Relaxed structures from a DFT study of the etch step (*N)2(*NH)Si(SH) + HF(g) → (*N)2(*NH)SiF + H2S(g) (HF replacing SH) on β-Si3N4(0001) with 6.0 NH2 and 6.0 NH per nm²

They can include metastable forms, forms that only their symmetry keeps from distorting, and reference structures, such as a clean host or a free molecule. Many lattices were held, and may come from another functional. Learned potentials proposed many of the starting structures, and made any amorphous part.

A slab (1 F, 45 H, 68 N, 1 S and 45 Si atoms), relaxed in r2SCAN+rVV10 with the first 60 atoms held:
160
Lattice="13.1581 0 0 -6.5791 11.3953 0 0 0 25" pbc="T T F"
H 10.907 0.976 6
H 6.859 1.361 6
H 1.971 1.461 6
H 4.328 4.775 6
H 0.28 5.159 6
H 8.55 5.26 6
H -2.251 8.573 6
H 6.859 8.958 6
H 1.971 9.058 6
H 4.546 1.866 6.36
H -0.657 2.727 6.36
H 9.269 3.005 6.359
H -2.033 5.664 6.36
H 5.922 6.525 6.36
H 2.689 6.803 6.359
H 4.546 9.463 6.36
H -0.657 10.323 6.36
H -3.89 10.602 6.359
N 8.772 0 7.197
Si 10.487 0.212 7.197
Si 7.731 1.379 7.197
Si 1.52 2.207 7.197
N -0.203 2.392 7.197
N 4.609 2.426 7.197
N 8.752 2.779 7.197
N 2.193 3.798 7.197
Si 3.908 4.011 7.197
Si 1.152 5.177 7.197
Si 8.099 6.006 7.197
N -1.97 6.225 7.197
N 6.376 6.191 7.197
N 2.173 6.577 7.197
N -4.386 7.597 7.197
Si -2.672 7.809 7.197
Si 7.731 8.975 7.197
Si 1.52 9.804 7.197
N -0.203 9.989 7.197
N 4.609 10.023 7.197
N -4.406 10.375 7.197
N 4.386 0 8.649
N 10.985 1.02 8.649
N 1.97 1.372 8.649
N 6.783 1.406 8.649
Si 5.059 1.591 8.649
Si -1.152 2.42 8.649
Si 9.251 3.586 8.649
N -2.193 3.799 8.649
N 4.406 4.818 8.649
N 0.203 5.205 8.649
N 8.549 5.171 8.649
Si -1.52 5.389 8.649
Si 5.427 6.218 8.649
Si 2.672 7.384 8.649
N 4.386 7.597 8.649
N -2.173 8.617 8.649
N 1.97 8.969 8.649
N 6.782 9.003 8.649
Si 5.059 9.188 8.649
Si -1.152 10.017 8.649
Si -3.908 11.183 8.649
N 8.772 0 10.126
Si 10.492 0.199 10.101
Si 7.74 1.389 10.1
Si 1.506 2.211 10.096
N -0.219 2.388 10.098
N 4.613 2.413 10.094
N 8.76 2.792 10.093
N 2.191 3.798 10.131
Si 3.912 4.002 10.101
Si 1.157 5.192 10.107
Si 8.085 6.006 10.102
N -1.961 6.209 10.095
N 6.36 6.19 10.094
N 2.181 6.591 10.092
N -4.386 7.597 10.13
Si -2.664 7.795 10.101
Si 7.737 8.986 10.102
Si 1.506 9.805 10.101
N -0.22 9.989 10.094
N 4.619 10.011 10.094
N -4.402 10.392 10.093
N 4.387 0.002 11.649
N 10.985 0.999 11.557
N 1.954 1.375 11.561
N 6.795 1.414 11.552
Si 5.079 1.588 11.551
Si -1.174 2.403 11.552
Si 9.243 3.602 11.555
N 4.405 4.805 11.553
N 0.218 5.218 11.562
N 8.53 5.175 11.555
Si -1.5 5.385 11.559
Si 5.414 6.208 11.556
Si 2.669 7.404 11.551
N 4.388 7.6 11.644
N -2.171 8.6 11.554
N 1.954 8.977 11.552
N 6.794 9.018 11.555
Si 5.075 9.187 11.557
Si -1.163 10.003 11.555
Si -3.908 11.191 11.554
N 10.965 3.796 11.651
N -0.165 2.402 12.942
N 4.573 2.47 12.925
N 8.746 2.726 12.934
N -2.024 6.249 12.935
N 6.419 6.21 12.937
N 2.17 6.533 12.926
N -0.159 10.012 12.936
N 4.565 10.052 12.94
N -4.397 10.311 12.931
Si 10.473 0.227 13.027
Si 7.723 1.361 13.015
Si 1.524 2.246 12.983
Si 3.9 4.039 13.023
Si 1.138 5.183 13.046
Si 8.113 6.004 13.02
Si -2.685 7.822 13.017
Si 7.721 8.954 13.017
Si 1.535 9.8 13.02
N 2.191 3.807 13.17
N 8.769 7.594 13.181
N 2.188 11.392 13.178
H 9.503 2.679 13.617
H -2.452 5.617 13.614
H 2.895 6.534 13.642
H 6.071 6.874 13.63
H 4.15 9.417 13.623
H -3.634 10.249 13.607
H -0.507 10.678 13.626
H 4.33 1.844 13.687
H -0.548 3.012 13.661
N 10.879 1.132 14.432
N 6.727 1.303 14.429
N 4.324 4.917 14.438
N 8.681 5.173 14.423
N -2.248 8.729 14.421
N 6.725 8.902 14.425
N 2.091 8.97 14.427
N 0.231 5.21 14.484
H 6.14 2.103 14.626
H 8.376 4.22 14.565
H 5.295 5.117 14.625
H -0.567 5.818 14.573
H 1.748 8.034 14.596
H -1.264 8.917 14.564
H 6.045 9.637 14.56
H 1.536 0.14 14.669
H 11.831 1.366 14.668
S 2.084 1.348 14.902
H 0.261 4.484 15.184
H 10.352 0.908 15.265
H 7.215 1.006 15.265
H 3.806 4.686 15.275
H 8.649 5.707 15.281
H -2.687 8.413 15.276
H 7.203 8.668 15.286
H 2.079 9.522 15.275
H 0.582 2.24 15.878
F -0.183 2.715 16.226

A slab (1 F, 45 H, 68 N, 1 S and 45 Si atoms), relaxed in r2SCAN+rVV10 with the first 60 atoms held:
160
Lattice="13.1581 0 0 -6.5791 11.3953 0 0 0 25" pbc="T T F"
H 10.907 0.976 6
H 6.859 1.361 6
H 1.971 1.461 6
H 4.328 4.775 6
H 0.28 5.159 6
H 8.55 5.26 6
H -2.251 8.573 6
H 6.859 8.958 6
H 1.971 9.058 6
H 4.546 1.866 6.36
H -0.657 2.727 6.36
H 9.269 3.005 6.359
H -2.033 5.664 6.36
H 5.922 6.525 6.36
H 2.689 6.803 6.359
H 4.546 9.463 6.36
H -0.657 10.323 6.36
H -3.89 10.602 6.359
N 8.772 0 7.197
Si 10.487 0.212 7.197
Si 7.731 1.379 7.197
Si 1.52 2.207 7.197
N -0.203 2.392 7.197
N 4.609 2.426 7.197
N 8.752 2.779 7.197
N 2.193 3.798 7.197
Si 3.908 4.011 7.197
Si 1.152 5.177 7.197
Si 8.099 6.006 7.197
N -1.97 6.225 7.197
N 6.376 6.191 7.197
N 2.173 6.577 7.197
N -4.386 7.597 7.197
Si -2.672 7.809 7.197
Si 7.731 8.975 7.197
Si 1.52 9.804 7.197
N -0.203 9.989 7.197
N 4.609 10.023 7.197
N -4.406 10.375 7.197
N 4.386 0 8.649
N 10.985 1.02 8.649
N 1.97 1.372 8.649
N 6.783 1.406 8.649
Si 5.059 1.591 8.649
Si -1.152 2.42 8.649
Si 9.251 3.586 8.649
N -2.193 3.799 8.649
N 4.406 4.818 8.649
N 0.203 5.205 8.649
N 8.549 5.171 8.649
Si -1.52 5.389 8.649
Si 5.427 6.218 8.649
Si 2.672 7.384 8.649
N 4.386 7.597 8.649
N -2.173 8.617 8.649
N 1.97 8.969 8.649
N 6.782 9.003 8.649
Si 5.059 9.188 8.649
Si -1.152 10.017 8.649
Si -3.908 11.183 8.649
N 8.773 0 10.132
Si 10.494 0.199 10.102
Si 7.739 1.391 10.102
Si 1.507 2.214 10.089
N -0.219 2.39 10.098
N 4.616 2.414 10.096
N 8.761 2.793 10.096
N 2.192 3.802 10.127
Si 3.914 4.001 10.102
Si 1.158 5.193 10.101
Si 8.086 6.006 10.103
N -1.963 6.21 10.094
N 6.36 6.187 10.095
N 2.181 6.592 10.095
N -4.386 7.596 10.129
Si -2.666 7.796 10.102
Si 7.737 8.985 10.103
Si 1.506 9.805 10.102
N -0.219 9.99 10.094
N 4.618 10.01 10.094
N -4.401 10.39 10.093
N 1.966 1.384 11.538
N 4.385 -0.001 11.647
N 10.99 0.999 11.558
N 6.794 1.419 11.555
Si 5.076 1.583 11.553
Si -1.164 2.402 11.561
Si 9.247 3.603 11.558
N 4.41 4.8 11.558
N 0.214 5.217 11.555
N 8.534 5.176 11.557
Si -1.506 5.387 11.558
Si 5.418 6.207 11.558
Si 2.668 7.403 11.556
N 4.386 7.596 11.646
N -2.17 8.6 11.553
N 1.952 8.974 11.555
N 6.794 9.014 11.555
Si 5.076 9.184 11.556
Si -1.165 10.003 11.555
Si -3.913 11.195 11.554
N -2.189 3.795 11.656
N 4.553 2.452 12.932
N 8.75 2.726 12.938
N 6.421 6.217 12.941
N -2.016 6.256 12.937
N 2.172 6.528 12.938
N -0.159 10.013 12.935
N 4.558 10.047 12.936
N -4.419 10.335 12.932
Si 10.473 0.223 13.022
Si 7.722 1.363 13.019
Si 1.536 2.237 12.961
N -0.151 2.403 12.951
Si 3.897 4.029 13.022
Si 1.14 5.171 13.018
Si 8.118 6.013 13.02
Si -2.684 7.83 13.02
Si 7.721 8.969 13.024
Si 1.534 9.804 13.019
N 2.191 3.803 13.166
N -4.388 7.603 13.176
N 2.188 11.394 13.182
H 9.506 2.681 13.623
H -0.48 3.1 13.623
H -2.435 5.625 13.622
H 2.925 6.487 13.626
H 6.089 6.905 13.62
H 4.153 9.412 13.625
H -0.512 10.673 13.628
H 4.298 1.824 13.687
H -3.703 10.344 13.656
F 2.01 1.417 14.268
N 10.909 1.13 14.425
N 6.723 1.301 14.429
N 4.33 4.916 14.433
N 0.142 5.078 14.421
N 8.685 5.182 14.425
N -2.243 8.725 14.427
N 6.719 8.887 14.43
N 2.092 8.974 14.427
H 11.891 1.317 14.573
H 6.13 2.096 14.626
H 8.374 4.23 14.563
H 5.305 5.148 14.568
H -0.53 5.817 14.576
H 1.775 8.025 14.57
H -1.262 8.908 14.588
H 6.072 9.655 14.554
H 10.46 0.822 15.278
H 7.195 0.988 15.267
H 3.895 4.596 15.289
H 0.623 4.819 15.273
H 8.629 5.72 15.28
H -2.712 8.44 15.277
H 7.249 8.736 15.281
H 2.047 9.513 15.282
H -3.923 11.383 15.728
S -3.339 10.813 16.796
H 2.561 0.199 17.65

A slab (1 F, 45 H, 68 N, 1 S and 45 Si atoms), relaxed in r2SCAN+rVV10 with the first 60 atoms held:
160
Lattice="13.1581 0 0 -6.5791 11.3953 0 0 0 25" pbc="T T F"
H 10.907 0.976 6
H 6.859 1.361 6
H 1.971 1.461 6
H 4.328 4.775 6
H 0.28 5.159 6
H 8.55 5.26 6
H -2.251 8.573 6
H 6.859 8.958 6
H 1.971 9.058 6
H 4.546 1.866 6.36
H -0.657 2.727 6.36
H 9.269 3.005 6.359
H -2.033 5.664 6.36
H 5.922 6.525 6.36
H 2.689 6.803 6.359
H 4.546 9.463 6.36
H -0.657 10.323 6.36
H -3.89 10.602 6.359
N 8.772 0 7.197
Si 10.487 0.212 7.197
Si 7.731 1.379 7.197
Si 1.52 2.207 7.197
N -0.203 2.392 7.197
N 4.609 2.426 7.197
N 8.752 2.779 7.197
N 2.193 3.798 7.197
Si 3.908 4.011 7.197
Si 1.152 5.177 7.197
Si 8.099 6.006 7.197
N -1.97 6.225 7.197
N 6.376 6.191 7.197
N 2.173 6.577 7.197
N -4.386 7.597 7.197
Si -2.672 7.809 7.197
Si 7.731 8.975 7.197
Si 1.52 9.804 7.197
N -0.203 9.989 7.197
N 4.609 10.023 7.197
N -4.406 10.375 7.197
N 4.386 0 8.649
N 10.985 1.02 8.649
N 1.97 1.372 8.649
N 6.783 1.406 8.649
Si 5.059 1.591 8.649
Si -1.152 2.42 8.649
Si 9.251 3.586 8.649
N -2.193 3.799 8.649
N 4.406 4.818 8.649
N 0.203 5.205 8.649
N 8.549 5.171 8.649
Si -1.52 5.389 8.649
Si 5.427 6.218 8.649
Si 2.672 7.384 8.649
N 4.386 7.597 8.649
N -2.173 8.617 8.649
N 1.97 8.969 8.649
N 6.782 9.003 8.649
Si 5.059 9.188 8.649
Si -1.152 10.017 8.649
Si -3.908 11.183 8.649
N 8.772 0 10.128
Si 10.492 0.199 10.102
Si 7.74 1.389 10.1
Si 1.506 2.21 10.097
N -0.219 2.387 10.098
N 4.614 2.414 10.094
N 8.76 2.792 10.093
N 2.191 3.798 10.131
Si 3.912 4.002 10.101
Si 1.157 5.192 10.105
Si 8.085 6.007 10.102
N -1.961 6.21 10.095
N 6.36 6.19 10.094
N 2.181 6.591 10.093
N -4.386 7.597 10.13
Si -2.664 7.795 10.101
Si 7.737 8.986 10.102
Si 1.506 9.805 10.101
N -0.219 9.989 10.094
N 4.619 10.011 10.094
N -4.402 10.392 10.093
N 4.387 0.002 11.647
N 10.986 0.999 11.558
N 1.954 1.374 11.56
N 6.795 1.413 11.551
Si 5.079 1.588 11.55
Si -1.173 2.403 11.553
Si 9.244 3.603 11.555
N -2.193 3.797 11.649
N 4.405 4.806 11.553
N 0.218 5.218 11.56
N 8.53 5.175 11.555
Si -1.5 5.385 11.559
Si 5.415 6.208 11.556
Si 2.668 7.403 11.553
N 4.387 7.6 11.646
N -2.171 8.601 11.554
N 1.953 8.975 11.553
N 6.794 9.018 11.555
Si 5.074 9.186 11.557
Si -1.163 10.003 11.555
Si -3.907 11.192 11.553
N -0.165 2.405 12.943
N 4.572 2.469 12.924
N 8.747 2.727 12.934
N 6.419 6.213 12.938
N -2.023 6.251 12.934
N 2.168 6.531 12.93
N -0.159 10.013 12.935
N 4.564 10.053 12.94
N -4.398 10.312 12.929
Si 10.473 0.228 13.028
Si 7.723 1.361 13.015
Si 1.524 2.244 12.984
Si 3.9 4.037 13.022
Si 1.136 5.179 13.041
Si 8.114 6.004 13.02
Si -2.685 7.823 13.017
Si 7.721 8.955 13.017
Si 1.535 9.802 13.02
N 2.192 3.807 13.171
N 8.769 7.595 13.18
N 2.188 11.392 13.177
H 9.506 2.675 13.615
H -0.531 3.043 13.649
H -2.445 5.619 13.616
H 2.9 6.521 13.639
H 6.075 6.883 13.626
H 4.146 9.417 13.622
H -3.636 10.253 13.608
H -0.509 10.678 13.625
H 4.339 1.843 13.689
N 10.878 1.135 14.432
N 6.727 1.303 14.43
N 4.326 4.918 14.435
N 8.682 5.174 14.422
N -2.248 8.729 14.421
N 6.725 8.902 14.425
N 2.092 8.972 14.427
N 0.194 5.161 14.456
H 6.151 2.108 14.634
H 8.382 4.218 14.56
H 5.299 5.127 14.608
H -0.574 5.797 14.592
H 1.756 8.032 14.59
H -1.264 8.917 14.564
H 6.042 9.635 14.556
H 1.532 0.142 14.673
H 11.827 1.385 14.662
S 2.085 1.348 14.904
H 0.332 4.516 15.22
H 10.353 0.911 15.266
H 7.216 0.996 15.262
H 3.827 4.669 15.278
H 8.641 5.705 15.282
H -2.687 8.413 15.276
H 7.204 8.675 15.286
H 2.076 9.521 15.276
H 0.587 2.231 15.914
F -0.164 2.699 16.295

A slab (1 F, 45 H, 68 N, 1 S and 45 Si atoms), relaxed in r2SCAN+rVV10 with the first 60 atoms held:
160
Lattice="13.1581 0 0 -6.5791 11.3953 0 0 0 25" pbc="T T F"
H 10.907 0.976 6
H 6.859 1.361 6
H 1.971 1.461 6
H 4.328 4.775 6
H 0.28 5.159 6
H 8.55 5.26 6
H -2.251 8.573 6
H 6.859 8.958 6
H 1.971 9.058 6
H 4.546 1.866 6.36
H -0.657 2.727 6.36
H 9.269 3.005 6.359
H -2.033 5.664 6.36
H 5.922 6.525 6.36
H 2.689 6.803 6.359
H 4.546 9.463 6.36
H -0.657 10.323 6.36
H -3.89 10.602 6.359
N 8.772 0 7.197
Si 10.487 0.212 7.197
Si 7.731 1.379 7.197
Si 1.52 2.207 7.197
N -0.203 2.392 7.197
N 4.609 2.426 7.197
N 8.752 2.779 7.197
N 2.193 3.798 7.197
Si 3.908 4.011 7.197
Si 1.152 5.177 7.197
Si 8.099 6.006 7.197
N -1.97 6.225 7.197
N 6.376 6.191 7.197
N 2.173 6.577 7.197
N -4.386 7.597 7.197
Si -2.672 7.809 7.197
Si 7.731 8.975 7.197
Si 1.52 9.804 7.197
N -0.203 9.989 7.197
N 4.609 10.023 7.197
N -4.406 10.375 7.197
N 4.386 0 8.649
N 10.985 1.02 8.649
N 1.97 1.372 8.649
N 6.783 1.406 8.649
Si 5.059 1.591 8.649
Si -1.152 2.42 8.649
Si 9.251 3.586 8.649
N -2.193 3.799 8.649
N 4.406 4.818 8.649
N 0.203 5.205 8.649
N 8.549 5.171 8.649
Si -1.52 5.389 8.649
Si 5.427 6.218 8.649
Si 2.672 7.384 8.649
N 4.386 7.597 8.649
N -2.173 8.617 8.649
N 1.97 8.969 8.649
N 6.782 9.003 8.649
Si 5.059 9.188 8.649
Si -1.152 10.017 8.649
Si -3.908 11.183 8.649
N 8.773 0 10.126
Si 10.492 0.199 10.101
Si 7.741 1.389 10.099
Si 1.507 2.213 10.093
N -0.218 2.386 10.099
N 4.614 2.415 10.093
N 8.761 2.793 10.095
N 2.191 3.8 10.129
Si 3.912 4.003 10.1
Si 1.156 5.192 10.106
Si 8.085 6.006 10.102
N -1.96 6.209 10.096
N 6.36 6.189 10.095
N 2.18 6.591 10.093
N -4.386 7.597 10.129
Si -2.665 7.795 10.102
Si 7.736 8.985 10.102
Si 1.505 9.806 10.101
N -0.22 9.99 10.094
N 4.618 10.011 10.093
N -4.402 10.391 10.094
N 1.966 1.38 11.55
N 6.795 1.411 11.549
Si 5.079 1.588 11.547
N 4.386 0.003 11.65
N 10.984 1 11.557
Si -1.168 2.399 11.557
Si 9.246 3.603 11.558
N 4.403 4.807 11.552
N 0.218 5.214 11.562
N 8.534 5.177 11.555
Si -1.501 5.386 11.562
Si 5.415 6.209 11.557
Si 2.666 7.403 11.552
N 4.385 7.599 11.646
N -2.175 8.604 11.553
N 1.953 8.976 11.553
N 6.792 9.015 11.553
Si 5.073 9.186 11.556
Si -1.165 10.004 11.555
Si -3.909 11.191 11.555
N -2.189 3.794 11.659
N -0.151 2.385 12.946
N 4.582 2.475 12.921
N 8.743 2.727 12.935
N 6.419 6.211 12.939
N -2.021 6.257 12.936
N 2.161 6.532 12.927
N -0.161 10.009 12.936
N 4.564 10.053 12.937
N -4.427 10.339 12.938
Si 10.469 0.225 13.024
Si 7.721 1.361 13.014
Si 1.542 2.234 12.979
Si 3.902 4.039 13.021
Si 1.136 5.175 13.042
Si 8.116 6.013 13.018
Si -2.687 7.83 13.019
Si 7.713 8.966 13.021
Si 1.533 9.8 13.019
N 2.194 3.804 13.169
N 8.766 7.605 13.176
N 2.184 11.391 13.175
H 9.503 2.674 13.617
H -2.45 5.627 13.617
H 2.884 6.543 13.644
H 6.08 6.89 13.623
H 4.166 9.418 13.629
H -3.695 10.315 13.649
H -0.519 10.662 13.632
H 4.378 1.848 13.691
H -0.533 2.994 13.667
N 10.866 1.134 14.43
N 6.727 1.308 14.432
N 4.325 4.903 14.44
N 8.688 5.183 14.421
N -2.251 8.731 14.425
N 6.712 8.886 14.427
N 2.087 8.971 14.429
N 0.232 5.181 14.485
H 6.18 2.131 14.646
H 8.386 4.228 14.557
H 5.283 5.149 14.636
H -0.567 5.786 14.594
H 1.732 8.04 14.602
H -1.268 8.905 14.586
H 6.074 9.657 14.572
H 11.818 1.355 14.674
S 2.138 1.2 14.848
H 0.277 4.448 15.177
H 10.332 0.907 15.258
H 7.219 0.989 15.257
H 3.757 4.793 15.266
H 8.641 5.715 15.279
H -2.716 8.439 15.274
H 7.228 8.688 15.275
H 2.082 9.527 15.274
H 2.641 2.339 15.364
H 0.529 1.984 15.819
F -0.171 2.527 16.19

A slab (1 F, 45 H, 68 N, 1 S and 45 Si atoms), relaxed in r2SCAN+rVV10 with the first 60 atoms held:
160
Lattice="13.1581 0 0 -6.5791 11.3953 0 0 0 25" pbc="T T F"
H 10.907 0.976 6
H 6.859 1.361 6
H 1.971 1.461 6
H 4.328 4.775 6
H 0.28 5.159 6
H 8.55 5.26 6
H -2.251 8.573 6
H 6.859 8.958 6
H 1.971 9.058 6
H 4.546 1.866 6.36
H -0.657 2.727 6.36
H 9.269 3.005 6.359
H -2.033 5.664 6.36
H 5.922 6.525 6.36
H 2.689 6.803 6.359
H 4.546 9.463 6.36
H -0.657 10.323 6.36
H -3.89 10.602 6.359
N 8.772 0 7.197
Si 10.487 0.212 7.197
Si 7.731 1.379 7.197
Si 1.52 2.207 7.197
N -0.203 2.392 7.197
N 4.609 2.426 7.197
N 8.752 2.779 7.197
N 2.193 3.798 7.197
Si 3.908 4.011 7.197
Si 1.152 5.177 7.197
Si 8.099 6.006 7.197
N -1.97 6.225 7.197
N 6.376 6.191 7.197
N 2.173 6.577 7.197
N -4.386 7.597 7.197
Si -2.672 7.809 7.197
Si 7.731 8.975 7.197
Si 1.52 9.804 7.197
N -0.203 9.989 7.197
N 4.609 10.023 7.197
N -4.406 10.375 7.197
N 4.386 0 8.649
N 10.985 1.02 8.649
N 1.97 1.372 8.649
N 6.783 1.406 8.649
Si 5.059 1.591 8.649
Si -1.152 2.42 8.649
Si 9.251 3.586 8.649
N -2.193 3.799 8.649
N 4.406 4.818 8.649
N 0.203 5.205 8.649
N 8.549 5.171 8.649
Si -1.52 5.389 8.649
Si 5.427 6.218 8.649
Si 2.672 7.384 8.649
N 4.386 7.597 8.649
N -2.173 8.617 8.649
N 1.97 8.969 8.649
N 6.782 9.003 8.649
Si 5.059 9.188 8.649
Si -1.152 10.017 8.649
Si -3.908 11.183 8.649
Si 10.495 0.199 10.102
Si 7.741 1.387 10.1
Si 1.506 2.21 10.097
N -0.219 2.386 10.099
N 4.613 2.414 10.096
N 8.759 2.792 10.094
N 2.19 3.798 10.123
Si 3.911 4.003 10.101
Si 1.157 5.192 10.102
Si 8.085 6.007 10.102
N -1.964 6.21 10.093
N 6.36 6.19 10.094
N 2.18 6.591 10.094
N -4.386 7.597 10.13
Si -2.665 7.796 10.101
Si 7.737 8.985 10.102
Si 1.507 9.804 10.102
N -0.218 9.989 10.094
N 4.619 10.01 10.094
N -4.401 10.39 10.092
N 2.196 11.394 10.13
Si 5.079 1.583 11.548
N 4.402 4.809 11.55
N 10.988 1.001 11.559
N 1.958 1.372 11.56
N 6.798 1.407 11.553
Si -1.17 2.407 11.558
Si 9.244 3.604 11.554
N -2.194 3.799 11.647
N 0.213 5.221 11.553
N 8.53 5.175 11.555
Si -1.506 5.388 11.557
Si 5.416 6.207 11.556
Si 2.669 7.401 11.556
N 4.387 7.598 11.646
N -2.167 8.597 11.554
N 1.952 8.974 11.556
N 6.794 9.012 11.553
Si 5.076 9.184 11.556
Si -1.163 10 11.553
Si -3.907 11.186 11.554
N -2.19 11.394 11.647
N -0.165 2.43 12.948
N 4.578 2.471 12.918
N 8.749 2.727 12.935
N 6.418 6.209 12.94
N -2.015 6.253 12.938
N 2.17 6.531 12.938
N -0.157 10.012 12.935
N 4.562 10.051 12.935
N -4.397 10.306 12.919
Si 10.473 0.224 13.024
Si 7.728 1.362 13.013
Si 1.525 2.243 12.981
Si 3.904 4.038 13.022
Si 1.139 5.173 13.02
Si 8.113 6.005 13.021
Si -2.686 7.824 13.019
Si 7.72 8.959 13.019
Si 1.537 9.8 13.022
N 2.198 3.807 13.131
N 8.769 7.594 13.179
N 2.187 11.392 13.183
H 9.508 2.677 13.618
H -0.486 3.138 13.615
H -2.431 5.621 13.623
H 2.922 6.487 13.628
H 6.077 6.885 13.626
H 4.171 9.416 13.631
H -3.684 10.295 13.645
H -0.529 10.646 13.639
H 4.606 1.909 13.758
N 10.9 1.135 14.426
N 6.736 1.34 14.445
N 4.314 4.897 14.445
N 0.16 5.064 14.43
N 8.685 5.175 14.424
N -2.24 8.724 14.429
N 6.718 8.887 14.423
N 2.092 8.974 14.43
H 11.877 1.342 14.577
H 8.388 4.219 14.56
H 5.275 5.145 14.627
H -0.52 5.795 14.588
H 1.788 8.022 14.581
H -1.251 8.871 14.58
H 6.098 9.674 14.568
H 6.324 2.227 14.711
H 3.101 0.97 14.892
S 1.791 1.257 14.936
H 7.227 0.954 15.243
H 10.456 0.827 15.281
H 3.787 4.666 15.279
H 0.671 4.829 15.274
H 8.632 5.708 15.282
H -2.69 8.401 15.276
H 7.236 8.691 15.271
H 2.08 9.512 15.285
H 2.065 3 15.955
F 2.201 3.825 16.442

A slab (1 F, 45 H, 68 N, 1 S and 45 Si atoms), relaxed in r2SCAN+rVV10 with the first 60 atoms held:
160
Lattice="13.1581 0 0 -6.5791 11.3953 0 0 0 25" pbc="T T F"
H 10.907 0.976 6
H 6.859 1.361 6
H 1.971 1.461 6
H 4.328 4.775 6
H 0.28 5.159 6
H 8.55 5.26 6
H -2.251 8.573 6
H 6.859 8.958 6
H 1.971 9.058 6
H 4.546 1.866 6.36
H -0.657 2.727 6.36
H 9.269 3.005 6.359
H -2.033 5.664 6.36
H 5.922 6.525 6.36
H 2.689 6.803 6.359
H 4.546 9.463 6.36
H -0.657 10.323 6.36
H -3.89 10.602 6.359
N 8.772 0 7.197
Si 10.487 0.212 7.197
Si 7.731 1.379 7.197
Si 1.52 2.207 7.197
N -0.203 2.392 7.197
N 4.609 2.426 7.197
N 8.752 2.779 7.197
N 2.193 3.798 7.197
Si 3.908 4.011 7.197
Si 1.152 5.177 7.197
Si 8.099 6.006 7.197
N -1.97 6.225 7.197
N 6.376 6.191 7.197
N 2.173 6.577 7.197
N -4.386 7.597 7.197
Si -2.672 7.809 7.197
Si 7.731 8.975 7.197
Si 1.52 9.804 7.197
N -0.203 9.989 7.197
N 4.609 10.023 7.197
N -4.406 10.375 7.197
N 4.386 0 8.649
N 10.985 1.02 8.649
N 1.97 1.372 8.649
N 6.783 1.406 8.649
Si 5.059 1.591 8.649
Si -1.152 2.42 8.649
Si 9.251 3.586 8.649
N -2.193 3.799 8.649
N 4.406 4.818 8.649
N 0.203 5.205 8.649
N 8.549 5.171 8.649
Si -1.52 5.389 8.649
Si 5.427 6.218 8.649
Si 2.672 7.384 8.649
N 4.386 7.597 8.649
N -2.173 8.617 8.649
N 1.97 8.969 8.649
N 6.782 9.003 8.649
Si 5.059 9.188 8.649
Si -1.152 10.017 8.649
Si -3.908 11.183 8.649
N 8.773 -0.001 10.128
Si 10.493 0.199 10.102
Si 7.74 1.389 10.1
Si 1.505 2.21 10.097
N -0.219 2.387 10.097
N 4.614 2.414 10.094
N 8.759 2.792 10.093
N 2.191 3.798 10.131
Si 3.912 4.001 10.101
Si 1.157 5.192 10.104
Si 8.085 6.007 10.102
N -1.961 6.21 10.094
N 6.36 6.19 10.094
N 2.182 6.591 10.094
N -4.386 7.598 10.13
Si -2.664 7.796 10.101
Si 7.737 8.986 10.102
Si 1.506 9.805 10.102
N -0.219 9.989 10.094
N 4.619 10.01 10.094
N -4.402 10.392 10.093
N 4.387 0.002 11.648
N 10.988 0.999 11.558
N 1.954 1.375 11.561
N 6.796 1.414 11.552
Si 5.079 1.587 11.55
Si -1.172 2.404 11.553
Si 9.244 3.603 11.555
N -2.193 3.797 11.647
N 4.405 4.805 11.553
N 0.218 5.219 11.558
N 8.53 5.175 11.555
Si -1.502 5.385 11.558
Si 5.415 6.208 11.556
Si 2.667 7.402 11.555
N 4.386 7.599 11.647
N -2.171 8.601 11.554
N 1.953 8.975 11.554
N 6.793 9.017 11.555
Si 5.074 9.186 11.557
Si -1.162 10.003 11.555
Si -3.908 11.192 11.554
N -0.165 2.411 12.941
N 4.572 2.467 12.925
N 8.748 2.727 12.934
N 6.42 6.212 12.938
N -2.021 6.252 12.933
N 2.168 6.53 12.934
N -0.159 10.013 12.936
N 4.563 10.052 12.939
N -4.399 10.312 12.929
Si 10.474 0.228 13.028
Si 7.724 1.362 13.016
Si 1.522 2.244 12.985
Si 3.901 4.036 13.021
Si 1.134 5.177 13.036
Si 8.115 6.004 13.021
Si -2.685 7.823 13.017
Si 7.721 8.954 13.017
Si 1.536 9.803 13.02
N 2.193 3.807 13.171
N 8.769 7.595 13.181
N 2.189 11.393 13.179
H 9.507 2.678 13.616
H -0.518 3.07 13.637
H -2.437 5.619 13.618
H 2.907 6.509 13.636
H 6.076 6.882 13.626
H 4.145 9.417 13.622
H -3.639 10.256 13.61
H -0.508 10.678 13.626
H 4.333 1.841 13.688
N 10.887 1.136 14.429
N 6.728 1.304 14.43
N 4.327 4.919 14.434
N 0.161 5.118 14.433
N 8.681 5.175 14.423
N -2.247 8.729 14.421
N 6.725 8.901 14.425
N 2.095 8.973 14.426
H 11.841 1.39 14.637
H 6.147 2.108 14.627
H 8.385 4.219 14.565
H 5.301 5.126 14.603
H -0.566 5.794 14.6
H 1.764 8.031 14.585
H -1.265 8.92 14.565
H 6.04 9.632 14.558
H 1.525 0.145 14.677
S 2.082 1.35 14.904
H 0.406 4.573 15.245
H 10.381 0.908 15.274
H 7.219 1.008 15.264
H 3.839 4.653 15.28
H 8.651 5.708 15.282
H -2.69 8.419 15.277
H 7.202 8.67 15.286
H 2.076 9.52 15.277
H 0.598 2.238 15.962
F -0.13 2.702 16.383
